Relaxed point defects in Ag3PS4 (Pmn21)

Each is one defect in a periodic cell, named by the atoms that it adds and removes. Nearby atoms may have rearranged, and its site needn't be the most stable one. Unless it was free, the lattice is the bulk crystal's, which may come from another functional.

V in place of one Ag atom (Ag17P6S24V, charge +4, atomic moments summing to 1.7 μB), loosely relaxed in r2SCAN:
48
Lattice="0 6.9021 -6.5184 7.6401 0 -6.5184 -7.6401 -6.9021 -6.5184" pbc="T T T"
Ag 1.646 2.119 -16.653
P 0.002 -1.241 -16.388
S -0.015 0.586 -15.508
Ag -1.935 -2.092 -13.494
Ag 2.035 -2.108 -13.379
P -3.815 1.269 -13.269
Ag 5.677 4.755 -13.271
P 3.785 1.362 -13.228
V 0.013 -6.015 -13.149
Ag -0.098 1.098 -12.852
S -1.87 -4.712 -12.658
S -2.317 2.435 -12.507
S 2.115 2.377 -12.547
S -3.719 -0.593 -12.437
S 3.778 -0.544 -12.432
S 0.012 -1.319 -11.997
Ag -1.566 -4.76 -10.176
Ag -1.73 2.029 -10.086
Ag 1.738 2.012 -10.109
Ag 6.001 2.051 -10.098
P -0.002 -1.347 -9.943
Ag 3.767 -0.961 -9.871
Ag -3.777 -0.903 -9.809
Ag 3.695 5.996 -9.834
S 5.94 4.602 -9.465
S -5.962 -2.313 -9.386
S 1.684 -2.353 -9.298
S -1.701 -2.344 -9.313
S -1.733 4.545 -9.245
S 1.676 4.51 -9.229
S -0.003 0.535 -9.09
S -3.783 -5.503 -8.776
S -3.855 1.417 -8.754
S 3.868 1.356 -8.754
Ag -2.069 -2.008 -6.859
Ag 1.955 -2.062 -6.819
Ag 2.13 4.759 -6.767
P 3.869 1.23 -6.733
Ag 0.047 1.042 -6.524
S -5.734 -4.729 -6.129
S -2.131 2.311 -6.025
S 2.312 2.325 -5.961
S 3.845 -0.626 -5.906
S 0.053 5.779 -5.548
S -0.036 -1.249 -5.363
Ag 1.671 2.031 -3.523
P -0.019 -1.453 -3.347
S -0.022 0.545 -2.4

V in place of one Ag atom (Ag17P6S24V, charge +2, atomic moments summing to 1.8 μB), loosely relaxed in r2SCAN:
48
Lattice="0 6.9021 -6.5184 7.6401 0 -6.5184 -7.6401 -6.9021 -6.5184" pbc="T T T"
P 0.047 -1.393 -16.555
V 1.837 2.124 -16.43
S -1.713 -2.205 -15.911
S 0.121 0.644 -15.723
Ag -2.037 -2.193 -13.439
Ag 5.56 4.835 -13.381
Ag 2.03 -2.183 -13.34
Ag -0.007 1.004 -13.098
P -3.728 1.308 -13.122
P 3.744 1.353 -13.148
Ag 0.008 -5.891 -13.046
S -2.127 -4.573 -12.55
S -2.098 2.385 -12.509
S 2.086 2.377 -12.537
S -3.702 -0.578 -12.379
S 3.769 -0.539 -12.417
S -0.018 -1.337 -12.026
Ag -1.599 2.033 -10.066
Ag 5.919 2.164 -10.13
Ag -1.726 -4.809 -10.009
P -0.12 -1.357 -9.996
Ag 1.741 2.099 -10.022
Ag -3.921 -0.933 -9.812
Ag 3.692 6.133 -9.807
Ag 3.757 -1.122 -9.688
S 1.577 -2.507 -9.288
S -5.964 -2.396 -9.299
S -1.794 -2.333 -9.331
S -1.674 4.52 -9.315
S 1.697 4.575 -9.32
S 0.064 0.447 -9.07
S 3.872 1.272 -8.775
S -3.862 1.408 -8.827
S -3.901 -5.415 -8.627
Ag 2.199 4.849 -6.887
Ag 2.162 -2.064 -6.837
Ag -2.077 -2.04 -6.833
P 3.842 1.325 -6.721
Ag 0.015 1.002 -6.41
S -2.173 2.333 -6.125
S 2.164 2.373 -6.115
S 3.857 -0.538 -5.86
S -5.482 -4.618 -5.768
S 0.012 -1.362 -5.488
S 0.08 5.536 -5.537
Ag 1.643 1.953 -3.732
P -0.007 -1.343 -3.437
S -0.052 0.542 -2.594

V in place of one Ag atom (Ag17P6S24V, atomic moments summing to 1.7 μB), loosely relaxed in r2SCAN:
48
Lattice="0 6.9021 -6.5184 7.6401 0 -6.5184 -7.6401 -6.9021 -6.5184" pbc="T T T"
V 1.732 2.118 -16.815
P 0.016 -1.272 -16.509
S -1.682 -2.207 -15.847
S 0.105 0.7 -15.703
Ag -2.081 -2.095 -13.38
Ag 2.287 -1.843 -13.435
P -3.764 1.352 -13.294
Ag 5.477 4.644 -13.346
P 3.938 1.119 -13.153
Ag 0.142 0.947 -13.026
Ag 0.041 -5.764 -12.89
S -2.059 2.346 -12.749
S -2.163 -4.517 -12.53
S -3.808 -0.508 -12.478
S 2.243 2.253 -12.514
S 0 -1.411 -12.015
S 3.872 -0.621 -11.977
Ag -1.586 2.018 -10.289
Ag 1.781 2.021 -10.081
Ag -1.706 -4.689 -10
P -0.135 -1.359 -9.975
Ag 5.976 2.104 -9.952
Ag -4.02 -0.695 -9.783
Ag 3.704 5.945 -9.777
Ag 3.655 -1.261 -9.439
S -3.987 1.775 -9.427
S -5.972 -2.296 -9.307
S -1.909 -2.192 -9.338
S -1.639 4.446 -9.294
S 1.694 4.496 -9.261
S 1.415 -2.589 -9.238
S 0.008 0.488 -9.105
S -3.871 -5.494 -8.812
S 3.856 1.233 -8.701
Ag 2.339 -2.24 -6.826
Ag -2.122 -1.96 -6.806
Ag 2.08 4.79 -6.801
P 3.82 1.324 -6.661
Ag -0.073 0.881 -6.448
S -5.468 -4.424 -6.101
S 2.105 2.307 -6.056
S -2.086 2.28 -5.884
S 3.883 -0.549 -5.821
S 0.098 -1.444 -5.453
S -0.011 5.623 -5.509
Ag 1.588 2.022 -3.627
P 0.008 -1.396 -3.406
S -0.01 0.456 -2.496

V in place of one Ag atom (Ag17P6S24V, charge -1, atomic moments summing to 2.5 μB), loosely relaxed in r2SCAN:
48
Lattice="0 6.9021 -6.5184 7.6401 0 -6.5184 -7.6401 -6.9021 -6.5184" pbc="T T T"
P 0.104 -1.229 -16.533
S -1.505 -2.281 -15.762
S 0.084 0.776 -15.803
Ag 2.352 -1.902 -13.442
P -3.736 1.299 -13.373
Ag 5.439 4.546 -13.4
Ag -2.012 -2.019 -13.293
P 3.901 0.965 -13.151
Ag 0.14 0.754 -13.121
Ag 0.019 -5.888 -13.048
S -1.998 2.257 -12.834
S -2.094 -4.533 -12.568
S 2.199 2.079 -12.466
S -3.81 -0.508 -12.431
S 0.069 -1.514 -11.873
S 3.887 -0.743 -11.873
V 1.483 -4.475 -10.435
Ag -1.897 1.89 -10.345
Ag -1.813 -4.502 -9.992
Ag 1.866 1.913 -10.012
Ag 5.973 2.08 -9.983
P -0.248 -1.3 -9.84
Ag 3.899 5.741 -9.767
Ag -3.945 -0.082 -9.661
S -5.783 -2.105 -9.362
Ag 3.599 -1.573 -9.367
S -2.098 -2.021 -9.305
S -4.137 2.398 -9.325
S -1.493 4.418 -9.304
S 1.805 4.461 -9.302
S -0.121 0.606 -9.109
S -3.808 -5.655 -8.897
S 1.156 -2.529 -8.934
S 3.913 1.065 -8.701
Ag 2.137 4.769 -6.83
Ag -2.132 -2.058 -6.74
P 3.884 1.271 -6.669
Ag 2.38 -2.364 -6.58
Ag -0.025 0.922 -6.459
S -5.456 -4.511 -6.233
S 2.177 2.282 -6.07
S -2.129 2.203 -5.916
S 3.985 -0.581 -5.789
S 0.142 -1.43 -5.47
S 0.002 5.536 -5.526
Ag 1.691 2.237 -3.572
P 0.11 -1.404 -3.416
S 0.116 0.492 -2.579

V in place of one Ag atom (Ag17P6S24V, charge +1, atomic moments summing to 2.5 μB), loosely relaxed in r2SCAN:
48
Lattice="0 6.9021 -6.5184 7.6401 0 -6.5184 -7.6401 -6.9021 -6.5184" pbc="T T T"
V 1.87 1.974 -16.63
P 0.027 -1.312 -16.507
S -1.69 -2.24 -15.866
S 0.101 0.606 -15.616
Ag 2.145 -1.973 -13.45
Ag -2.119 -2.1 -13.394
Ag 5.517 4.824 -13.401
P -3.778 1.373 -13.21
P 3.795 1.35 -13.133
Ag -0.005 0.953 -12.98
Ag 0.051 -5.778 -12.931
S -2.159 -4.537 -12.572
S -2.107 2.376 -12.56
S 2.118 2.359 -12.522
S -3.813 -0.504 -12.397
S 3.829 -0.517 -12.328
S -0.004 -1.423 -12.03
Ag -1.667 -4.841 -10.079
Ag -1.643 1.966 -10.105
Ag 5.964 2.152 -10.075
P -0.068 -1.428 -9.99
Ag 1.741 2.06 -10.026
Ag -3.873 -0.819 -9.821
Ag 3.727 6.007 -9.775
Ag 3.718 -1.204 -9.579
S -5.945 -2.343 -9.357
S -1.803 -2.338 -9.367
S 1.559 -2.588 -9.289
S -1.669 4.485 -9.327
S 1.684 4.545 -9.305
S 0.052 0.409 -9.092
S 3.863 1.245 -8.767
S -3.834 -5.472 -8.726
S -3.864 1.471 -8.744
Ag 2.173 -2.081 -6.865
Ag -2.094 -2.038 -6.88
Ag 2.115 4.822 -6.848
P 3.825 1.321 -6.718
Ag -0.023 0.974 -6.443
S 2.13 2.339 -6.096
S -2.153 2.368 -6.052
S -5.446 -4.442 -5.989
S 3.843 -0.535 -5.843
S 0.009 -1.379 -5.487
S 0.018 5.621 -5.511
Ag 1.644 2.003 -3.653
P -0.013 -1.357 -3.437
S -0.039 0.508 -2.562

V in place of one Ag atom (Ag17P6S24V, charge +3, atomic moments summing to 1 μB), loosely relaxed in r2SCAN:
48
Lattice="0 6.9021 -6.5184 7.6401 0 -6.5184 -7.6401 -6.9021 -6.5184" pbc="T T T"
P 0.06 -1.375 -16.552
V 1.838 2.127 -16.4
S -1.702 -2.19 -15.909
S 0.121 0.646 -15.727
Ag -2.029 -2.171 -13.444
Ag 5.557 4.871 -13.379
Ag 2.013 -2.207 -13.327
P 3.772 1.331 -13.151
Ag -0.008 -5.913 -13.091
Ag -0.02 0.99 -13.114
P -3.75 1.309 -13.098
S -2.124 -4.564 -12.552
S 2.106 2.35 -12.551
S -2.113 2.373 -12.483
S -3.689 -0.59 -12.364
S 3.772 -0.564 -12.416
S -0.01 -1.336 -12.019
Ag 5.903 2.192 -10.149
Ag -1.777 -4.854 -10.02
P -0.092 -1.383 -9.994
Ag -1.61 2.055 -10.031
Ag 1.755 2.087 -10.029
Ag -3.892 -0.96 -9.808
Ag 3.69 6.15 -9.791
Ag 3.751 -1.094 -9.703
S 1.602 -2.504 -9.267
S -5.958 -2.392 -9.29
S -1.768 -2.36 -9.325
S -1.682 4.541 -9.307
S 1.691 4.573 -9.334
S 0.067 0.438 -9.075
S 3.884 1.281 -8.779
S -3.871 1.387 -8.815
S -3.923 -5.404 -8.601
Ag 2.201 4.893 -6.924
Ag -2.08 -2.053 -6.848
Ag 2.154 -2.054 -6.82
P 3.848 1.342 -6.726
Ag 0.029 0.973 -6.432
S -2.163 2.349 -6.133
S 2.159 2.384 -6.129
S 3.846 -0.525 -5.848
S -5.492 -4.636 -5.739
S -0.002 -1.388 -5.491
S 0.084 5.526 -5.54
Ag 1.642 1.983 -3.743
P -0.015 -1.336 -3.441
S -0.061 0.563 -2.627

V in place of one Ag atom (Ag17P6S24V, charge -2, atomic moments summing to 1.7 μB), loosely relaxed in r2SCAN:
48
Lattice="0 6.9021 -6.5184 7.6401 0 -6.5184 -7.6401 -6.9021 -6.5184" pbc="T T T"
P -0.216 -1.413 -16.396
S 0.179 1.548 -16.022
Ag 0.209 0.837 -13.546
Ag -2.325 -2.176 -13.437
Ag 2.038 -1.822 -13.449
P 3.88 0.857 -13.264
P -3.765 1.267 -13.324
Ag 5.502 4.451 -13.325
S -2.023 2.257 -12.873
S 2.241 2.039 -12.542
Ag 0.068 -5.98 -12.38
S -2.163 -4.603 -12.407
S -3.845 -0.496 -12.304
S -0.164 -1.299 -12.022
S 3.855 -0.853 -12.026
V 1.695 -4.107 -10.463
Ag -1.846 2.064 -10.439
Ag 6.118 1.688 -10.177
Ag 2.025 1.958 -10.094
P -0.227 -1.076 -9.971
Ag -2.06 -4.217 -9.819
Ag 3.999 5.569 -9.675
Ag -4.743 -0.003 -9.559
Ag 3.935 -1.217 -9.469
S -4.053 2.409 -9.372
S -5.957 -2.239 -9.343
S -2.014 -1.788 -9.279
S 5.985 4.077 -9.276
S -1.482 4.422 -9.282
S 1.443 -2.11 -9.228
S -0.076 0.815 -9.223
S 1.825 4.397 -9.195
S -3.799 -5.795 -8.84
S 3.942 1.182 -8.619
Ag 2.488 -2.454 -6.777
Ag -1.941 -2.018 -6.754
Ag 2.078 4.748 -6.686
P 3.86 1.231 -6.574
Ag 0.027 0.767 -6.549
S -5.497 -4.485 -6.284
S -2.12 2.025 -6.036
S 2.124 2.211 -6.004
S 3.94 -0.648 -5.752
S -0.097 5.321 -5.48
S 0.259 -1.527 -5.431
Ag 1.703 2.135 -3.503
P 0.178 -1.459 -3.366
S 0.168 0.372 -2.461

V in place of one Ag atom (Ag17P6S24V, charge -3, atomic moments summing to 0.9 μB), loosely relaxed in r2SCAN:
48
Lattice="0 6.9021 -6.5184 7.6401 0 -6.5184 -7.6401 -6.9021 -6.5184" pbc="T T T"
P -0.105 -1.475 -16.469
S 0.006 1.461 -15.839
Ag -2.262 -2.307 -13.398
Ag 1.998 -1.82 -13.44
Ag 0.358 0.962 -13.426
P -3.73 1.399 -13.371
P 3.971 0.943 -13.285
Ag 5.456 4.45 -13.304
S -1.829 2.246 -12.894
Ag 0.407 -6.336 -12.56
S -2.107 -4.724 -12.455
S 2.37 2.137 -12.508
S 1.147 -4.033 -12.443
S -3.712 -0.511 -12.436
S 3.831 -0.802 -12.108
S -0.274 -1.03 -11.964
Ag -1.854 2.201 -10.443
V 1.393 -4.153 -10.288
Ag 6.161 1.66 -10.094
Ag 2.001 1.838 -10.097
Ag -5.584 -4.749 -9.955
P -0.327 -0.987 -9.957
Ag -4.607 -0.074 -9.974
Ag -2.095 -4.112 -9.92
Ag 3.741 -1.173 -9.571
S -4.213 2.357 -9.556
Ag 4.008 5.416 -9.555
S -5.845 -2.23 -9.359
S -2.094 -1.731 -9.265
S 6.103 4.051 -9.261
S -1.563 4.528 -9.262
S 1.327 -2.118 -9.178
S 1.765 4.315 -9.228
S -0.132 0.873 -9.135
S -3.574 -5.919 -8.911
S 3.948 1.171 -8.62
Ag 2.416 -2.356 -6.77
Ag 2.264 4.746 -6.757
Ag -2.077 -2.187 -6.715
P 3.872 1.214 -6.562
Ag 0.111 0.748 -6.523
S -2.034 2.022 -5.965
S 2.145 2.208 -5.996
S 3.926 -0.667 -5.724
S -0.008 5.104 -5.535
S 0.183 -1.531 -5.417
P 0.164 -1.452 -3.358
S 0.304 0.385 -2.482

Cr in place of one Ag atom (Ag17CrP6S24, charge +3, atomic moments summing to 3.4 μB), loosely relaxed in r2SCAN:
48
Lattice="0 6.9021 -6.5184 7.6401 0 -6.5184 -7.6401 -6.9021 -6.5184" pbc="T T T"
P 0.068 -1.329 -16.507
Cr 1.905 2.088 -16.543
S -1.68 -2.178 -15.848
S 0.163 0.674 -15.693
Ag -2.089 -2.152 -13.374
Ag 2.099 -2.08 -13.355
Ag 5.59 4.836 -13.364
Ag -0.057 -5.946 -13.074
Ag -0.025 0.988 -13.065
P -3.792 1.349 -13.147
P 3.772 1.356 -13.122
S -2.16 -4.57 -12.559
S 2.095 2.346 -12.491
S -2.135 2.38 -12.501
S -3.77 -0.535 -12.379
S 3.853 -0.546 -12.385
S -0.002 -1.38 -12.046
Ag -1.767 -4.894 -10.053
Ag -1.644 1.998 -10.056
Ag 5.893 2.195 -10.098
P -0.079 -1.415 -10.016
Ag 1.76 2.129 -9.983
Ag 3.77 -1.107 -9.757
Ag -3.866 -0.859 -9.824
Ag 3.759 6.14 -9.822
S -1.778 -2.36 -9.362
S 1.622 -2.527 -9.308
S -5.928 -2.348 -9.302
S -1.676 4.507 -9.307
S 1.715 4.603 -9.311
S 0.078 0.419 -9.114
S 3.864 1.267 -8.765
S -3.901 -5.408 -8.662
S -3.871 1.438 -8.731
Ag -2.058 -2.07 -6.875
Ag 2.133 -2.111 -6.815
Ag 2.17 4.8 -6.842
P 3.803 1.325 -6.713
Ag -0.015 0.911 -6.526
S -2.134 2.335 -6.088
S 2.106 2.332 -6.103
S -5.533 -4.541 -5.893
S 3.823 -0.557 -5.877
S 0.009 -1.417 -5.478
S 0.064 5.538 -5.502
Ag 1.644 2.042 -3.655
P -0.01 -1.351 -3.425
S -0.078 0.551 -2.62

Cr in place of one Ag atom (Ag17CrP6S24, charge +1, atomic moments summing to 3.3 μB), loosely relaxed in r2SCAN:
48
Lattice="0 6.9021 -6.5184 7.6401 0 -6.5184 -7.6401 -6.9021 -6.5184" pbc="T T T"
P 0.053 -1.373 -16.532
Cr 1.802 2.033 -16.538
S -1.687 -2.23 -15.861
S 0.15 0.575 -15.674
Ag -2.074 -2.103 -13.383
Ag 2.131 -2.085 -13.372
Ag 5.523 4.822 -13.398
P -3.792 1.342 -13.193
P 3.748 1.368 -13.17
Ag -0.023 -5.909 -13.019
Ag -0.026 0.993 -13.025
S -2.135 -4.532 -12.544
S -2.143 2.385 -12.544
S 2.083 2.39 -12.537
S -3.771 -0.529 -12.377
S 3.801 -0.5 -12.353
S 0.019 -1.364 -12.012
Ag -1.721 1.994 -10.102
Ag 1.764 2.052 -10.054
Ag 5.935 2.174 -10.128
Ag -1.63 -4.838 -10.037
P -0.045 -1.361 -9.969
Ag -3.86 -0.966 -9.786
Ag 3.706 6.019 -9.763
Ag 3.764 -1.104 -9.632
S -5.949 -2.401 -9.314
S 1.615 -2.448 -9.28
S -1.737 -2.346 -9.331
S -1.683 4.512 -9.328
S 1.668 4.548 -9.316
S 0.01 0.497 -9.105
S 3.879 1.31 -8.751
S -3.891 1.397 -8.765
S -3.824 -5.466 -8.717
Ag -2.13 -2.035 -6.858
Ag 2.177 4.837 -6.88
Ag 2.17 -2.035 -6.822
P 3.84 1.346 -6.7
Ag 0.001 0.966 -6.475
S -2.164 2.346 -6.111
S 2.145 2.359 -6.088
S -5.505 -4.564 -5.935
S 3.875 -0.515 -5.834
S -0.002 -1.378 -5.496
S 0.047 5.522 -5.527
Ag 1.675 1.978 -3.66
P -0.021 -1.347 -3.446
S -0.055 0.53 -2.595

Cr in place of one Ag atom (Ag17CrP6S24, charge -1, atomic moments summing to 3.3 μB), loosely relaxed in r2SCAN:
48
Lattice="0 6.9021 -6.5184 7.6401 0 -6.5184 -7.6401 -6.9021 -6.5184" pbc="T T T"
S -0.016 -1.043 -18.535
Ag 1.642 1.977 -16.639
P -0.02 -1.293 -16.493
S -0.002 0.521 -15.496
Ag -2.044 -2.064 -13.475
Ag 2.151 -2.065 -13.459
Ag 5.655 4.818 -13.498
P -3.807 1.293 -13.258
P 3.876 1.324 -13.208
Cr -0.041 -5.461 -12.761
Ag 0.04 1.144 -12.746
S -2.179 2.361 -12.59
S 2.235 2.4 -12.566
S -2.234 -4.473 -12.508
S -3.847 -0.589 -12.457
S 3.854 -0.542 -12.371
S 0.027 -1.328 -12.064
Ag -1.583 -4.89 -10.121
Ag 6.131 1.914 -10.093
Ag -1.531 2.025 -10.147
Ag 1.609 2.004 -10.13
P 0 -1.381 -10.006
Ag -3.862 -0.893 -9.821
Ag 3.641 5.933 -9.758
Ag 3.897 -1.019 -9.679
S -1.725 -2.369 -9.445
S 1.692 -2.406 -9.405
S -5.969 -2.33 -9.397
S -1.664 4.466 -9.439
S 1.64 4.457 -9.396
S 5.923 4.601 -9.425
S 0.004 0.422 -9.053
S -3.819 -5.509 -8.774
S -3.749 1.407 -8.739
S 3.805 1.368 -8.719
Ag -2.136 -2.051 -6.992
Ag 2.225 -2.026 -6.976
Ag 1.908 4.826 -6.938
P 3.769 1.314 -6.688
S -5.46 -4.521 -6.018
Ag 0.004 0.782 -6.038
S -2.077 2.318 -6.006
S 2.086 2.306 -5.988
S 3.905 -0.548 -5.857
S 0.028 -1.745 -5.706
P -0.003 -1.294 -3.605
Ag 1.48 1.902 -3.56
S -0.037 0.895 -1.901

Cr in place of one Ag atom (Ag17CrP6S24, charge -2, atomic moments summing to 1 μB), loosely relaxed in r2SCAN:
48
Lattice="0 6.9021 -6.5184 7.6401 0 -6.5184 -7.6401 -6.9021 -6.5184" pbc="T T T"
P -0.14 -1.413 -16.471
S 0.208 1.451 -15.712
Ag -2.241 -2.26 -13.485
Ag 2.013 -1.837 -13.451
P -3.773 1.315 -13.38
P 3.931 0.966 -13.274
Ag 5.484 4.507 -13.301
Ag 0.217 1.105 -13.203
S -1.997 2.325 -12.9
Ag 0.167 -6.172 -12.6
S -2.1 -4.664 -12.488
S 2.358 2.206 -12.49
S 1.58 -4.159 -12.376
S -3.705 -0.53 -12.411
S 3.815 -0.765 -12.093
S -0.187 -1.139 -12.027
Ag -1.762 2.134 -10.447
Cr 1.557 -4.24 -10.235
Ag 6.132 1.729 -10.128
Ag 1.912 1.886 -10.093
Ag -5.789 -4.802 -9.995
Ag -1.908 -4.374 -9.955
P -0.273 -1.095 -10.005
Ag -4.556 -0.171 -9.891
Ag 3.792 -1.131 -9.562
Ag 3.897 5.478 -9.616
S -4.116 2.267 -9.459
S -2.029 -1.892 -9.358
S -5.916 -2.264 -9.343
S 6.011 4.132 -9.347
S -1.616 4.485 -9.279
S 1.41 -2.176 -9.238
S 1.703 4.337 -9.212
S -0.129 0.756 -9.148
S -3.663 -5.865 -8.925
S 3.919 1.232 -8.643
Ag 2.363 -2.302 -6.796
Ag -2.078 -2.052 -6.815
Ag 2.222 4.775 -6.754
P 3.871 1.24 -6.594
Ag 0.088 0.773 -6.479
S -2.048 2.055 -6.018
S 2.156 2.237 -6.006
S 3.921 -0.635 -5.759
S -0.016 5.225 -5.541
S 0.131 -1.543 -5.432
P 0.094 -1.459 -3.368
S 0.193 0.379 -2.48

Cr in place of one Ag atom (Ag17CrP6S24, atomic moments summing to 3.9 μB), loosely relaxed in r2SCAN:
48
Lattice="0 6.9021 -6.5184 7.6401 0 -6.5184 -7.6401 -6.9021 -6.5184" pbc="T T T"
Cr 1.704 2.067 -16.561
P -0.004 -1.362 -16.499
S -1.705 -2.345 -15.871
S 0.051 0.533 -15.641
Ag 2.161 -2.074 -13.386
Ag -2.094 -2.049 -13.413
Ag 5.481 4.827 -13.413
P -3.798 1.368 -13.208
P 3.796 1.356 -13.212
Ag 0 0.975 -13.025
Ag 0.019 -5.827 -12.826
S -2.157 -4.504 -12.574
S -2.109 2.369 -12.571
S 2.124 2.376 -12.562
S -3.791 -0.512 -12.389
S 3.83 -0.505 -12.357
S 0.01 -1.373 -12.02
Ag -1.591 -4.79 -10.111
Ag -1.705 2.006 -10.116
Ag 1.759 2.037 -10.103
Ag 6.016 2.066 -10.148
P -0.042 -1.354 -9.974
Ag -3.917 -0.93 -9.786
Ag 3.77 5.951 -9.698
Ag 3.756 -1.087 -9.633
S -5.979 -2.397 -9.321
S 1.616 -2.446 -9.311
S -1.75 -2.314 -9.338
S -1.686 4.512 -9.343
S 1.679 4.521 -9.3
S 0.019 0.504 -9.107
S 3.863 1.322 -8.751
S -3.871 1.41 -8.768
S -3.806 -5.484 -8.737
Ag -2.105 -2.048 -6.857
Ag 2.205 -2.046 -6.881
Ag 2.12 4.84 -6.842
P 3.823 1.355 -6.702
Ag -0.023 0.951 -6.479
S -2.141 2.361 -6.091
S 2.123 2.35 -6.072
S -5.465 -4.523 -5.939
S 3.86 -0.499 -5.82
S 0.037 -1.388 -5.485
S -0.005 5.543 -5.51
Ag 1.662 1.996 -3.616
P -0.002 -1.363 -3.434
S -0.027 0.487 -2.538

Cr in place of one Ag atom (Ag17CrP6S24, charge +2, atomic moments summing to 2.6 μB), loosely relaxed in r2SCAN:
48
Lattice="0 6.9021 -6.5184 7.6401 0 -6.5184 -7.6401 -6.9021 -6.5184" pbc="T T T"
Cr 1.895 2.075 -16.555
P 0.07 -1.338 -16.537
S -1.693 -2.147 -15.873
S 0.174 0.657 -15.7
Ag -2.071 -2.167 -13.407
Ag 2.078 -2.104 -13.374
Ag 5.562 4.824 -13.361
Ag -0.035 -5.924 -13.087
Ag -0.016 0.998 -13.064
P -3.771 1.331 -13.142
P 3.769 1.344 -13.116
S -2.147 -4.571 -12.541
S -2.132 2.383 -12.498
S 2.094 2.353 -12.502
S -3.743 -0.549 -12.369
S 3.81 -0.548 -12.368
S -0.009 -1.366 -12.038
Ag 5.886 2.234 -10.069
Ag -1.727 -4.876 -10.027
P -0.079 -1.4 -10.007
Ag -1.643 2.001 -10.049
Ag 1.742 2.109 -10
Ag -3.872 -0.904 -9.799
Ag 3.681 6.135 -9.825
Ag 3.774 -1.116 -9.703
S 1.627 -2.529 -9.318
S -5.942 -2.373 -9.317
S -1.764 -2.361 -9.344
S -1.669 4.505 -9.299
S 1.692 4.584 -9.315
S 0.065 0.421 -9.094
S 3.862 1.271 -8.763
S -3.884 -5.42 -8.657
S -3.879 1.413 -8.735
Ag -2.077 -2.052 -6.865
Ag 2.183 4.85 -6.879
Ag 2.142 -2.117 -6.842
P 3.823 1.327 -6.711
Ag 0.001 0.974 -6.456
S -2.152 2.332 -6.066
S 2.14 2.366 -6.111
S -5.526 -4.56 -5.903
S 3.823 -0.551 -5.874
S 0.006 -1.381 -5.49
S 0.072 5.542 -5.527
Ag 1.652 1.983 -3.702
P -0.018 -1.344 -3.441
S -0.064 0.549 -2.618

Cr in place of one Ag atom (Ag17CrP6S24, charge -3, atomic moments summing to 1.8 μB), loosely relaxed in r2SCAN:
48
Lattice="0 6.9021 -6.5184 7.6401 0 -6.5184 -7.6401 -6.9021 -6.5184" pbc="T T T"
P -0.16 -1.463 -16.465
S 3.468 2.523 -16.013
S 0.147 1.435 -15.878
Ag 0.382 0.974 -13.462
Ag -2.305 -2.316 -13.354
Ag 1.904 -1.862 -13.341
P 3.952 0.932 -13.282
P -3.693 1.442 -13.315
Ag 5.449 4.49 -13.3
S -1.771 2.235 -12.869
Ag -7.057 0.428 -12.669
S -2.113 -4.739 -12.475
S 2.365 2.134 -12.505
S 1.056 -4.095 -12.448
S -3.746 -0.474 -12.383
S 3.83 -0.831 -12.13
S -0.319 -1.025 -11.98
Ag -1.867 2.175 -10.414
Cr 1.482 -4.151 -10.333
Ag 6.041 1.616 -10.062
Ag 1.912 1.853 -10.095
P -0.361 -1.007 -9.966
Ag -4.666 0.079 -10.004
Ag -5.43 -4.559 -9.925
Ag -2.008 -4.244 -9.907
Ag 3.765 -1.199 -9.591
Ag 4.067 5.443 -9.518
S -5.875 -2.112 -9.296
S -2.124 -1.803 -9.323
S 1.797 4.334 -9.252
S -1.516 4.527 -9.25
S 1.303 -2.14 -9.239
S 6.109 4.026 -9.222
S -0.177 0.842 -9.105
S -3.591 -5.91 -8.857
S 3.874 1.14 -8.61
Ag 2.408 -2.357 -6.829
Ag -2.082 -2.206 -6.795
Ag 2.278 4.772 -6.794
Ag 0.089 0.746 -6.474
P 3.852 1.206 -6.547
S -2.057 2.017 -5.97
S 2.138 2.217 -5.973
S 3.893 -0.679 -5.705
S 0.001 5.026 -5.518
S 0.173 -1.562 -5.444
P 0.191 -1.439 -3.384
S 0.344 0.423 -2.583

Cr in place of one Ag atom (Ag17CrP6S24, charge +5, atomic moments summing to 1.8 μB), relaxed in r2SCAN:
48
Lattice="0 6.9021 -6.5184 7.6401 0 -6.5184 -7.6401 -6.9021 -6.5184" pbc="T T T"
P 0.035 -1.317 -16.499
Cr 1.947 2.121 -16.316
S -1.744 -2.145 -15.866
S 0.072 0.719 -15.803
Ag -2.019 -2.189 -13.371
Ag 2.012 -2.19 -13.252
Ag 5.602 4.809 -13.327
Ag -0.01 0.946 -13.235
P 3.82 1.279 -13.183
Ag 0.02 -5.97 -13.138
P -3.782 1.352 -13.059
S -2.1 -4.589 -12.572
S 2.143 2.29 -12.581
S -2.061 2.321 -12.483
S -3.726 -0.588 -12.394
S -0.044 -1.327 -12.019
Ag 5.866 2.241 -10.145
Ag -2.02 -4.899 -10.039
P -0.101 -1.384 -9.983
Ag -1.589 2.149 -9.986
Ag 1.782 2.167 -10.037
Ag -3.94 -1.082 -9.921
Ag 3.699 -1.033 -9.808
Ag 3.772 6.277 -9.822
S 1.596 -2.484 -9.292
S -1.783 -2.377 -9.325
S -1.711 4.588 -9.304
S 1.728 4.648 -9.313
S -6.004 -2.369 -9.22
S 0.086 0.471 -9.125
S -3.739 1.22 -8.801
S 3.873 1.309 -8.79
S -4.037 -5.314 -8.552
Ag 2.151 4.861 -6.851
Ag -1.964 -2.12 -6.836
Ag 2.168 -2.084 -6.804
P 3.836 1.348 -6.739
Ag 0.054 0.879 -6.552
S -2.101 2.291 -6.132
S 2.136 2.364 -6.129
S -3.78 -0.627 -5.902
S 3.852 -0.529 -5.872
S -5.499 -4.628 -5.671
S 0.043 -1.435 -5.474
S 0.059 5.523 -5.501
Ag 1.57 2.095 -3.733
P -0.005 -1.324 -3.418
S -0.09 0.597 -2.645
